Relaxed structures from a DFT study of gaseous SiF2(OH)2; name: difluorodihydroxysilane

They can include metastable forms and fragments. An ion may have rearranged or come apart. Learned potentials proposed many of the starting structures.

The neutral form of SiF2(OH)2 (2 F, 2 H, 2 O and 1 Si atoms, singlet), relaxed in ωB97X-D3(BJ):
7
pbc="F F F"
Si 0.159 -0.065 -0.308
F 0.032 -1.028 -1.554
F 0.806 1.272 -0.869
O -1.28 0.273 0.359
H -1.878 0.871 -0.092
O 1.108 -0.795 0.773
H 1.053 -0.528 1.692

The cation of SiF2(OH)2 (2 F, 2 H, 2 O and 1 Si atoms, charge +1, doublet), relaxed in ωB97X-D3(BJ):
7
pbc="F F F"
Si 0.259 0.044 -0.55
F -0.059 -0.951 -1.683
F 1.272 1.155 -0.887
O -1.064 0.673 0.242
H -1.896 0.169 0.346
O 0.534 -0.762 0.881
H 0.955 -0.329 1.65
